Relaxed crystal structures

SnBrF (P212121), relaxed in r2SCAN+rVV10:
{"group": "P2_12_12_1", "cell": {"a": 5.557, "b": 6.688, "c": 8.38}, "sites": [["Sn", "4a", 0.1591, 0.0586, 0.102], ["Br", "4a", 0.3616, 0.3151, 0.322], ["F", "4a", 0.3974, 0.1965, 0.9339]]}

Sn2(BF4)Cl3 (P31m), relaxed in r2SCAN+rVV10:
{"group": "P31m", "cell": {"a": 6.833, "c": 4.609}, "sites": [["Sn", "2b", "1/3", "2/3", 0], ["B", "1a", 0, 0, 0.008], ["Cl", "3c", 0.4516, 0, 0.3605], ["F", "1a", 0, 0, 0.3033], ["F", "3c", 0.8048, 0, 0.8996]]}

SnClF (P21/m), relaxed in rev-vdW-DF2:
{"group": "P2_1/m", "cell": {"a": 6.08, "b": 4.395, "c": 6.049, "beta": 119.2}, "sites": [["Sn", "2e", 0.2976, 0.25, 0.1613], ["Cl", "2e", 0.2697, 0.25, 0.729], ["F", "2e", 0.872, 0.25, 0.9454]]}
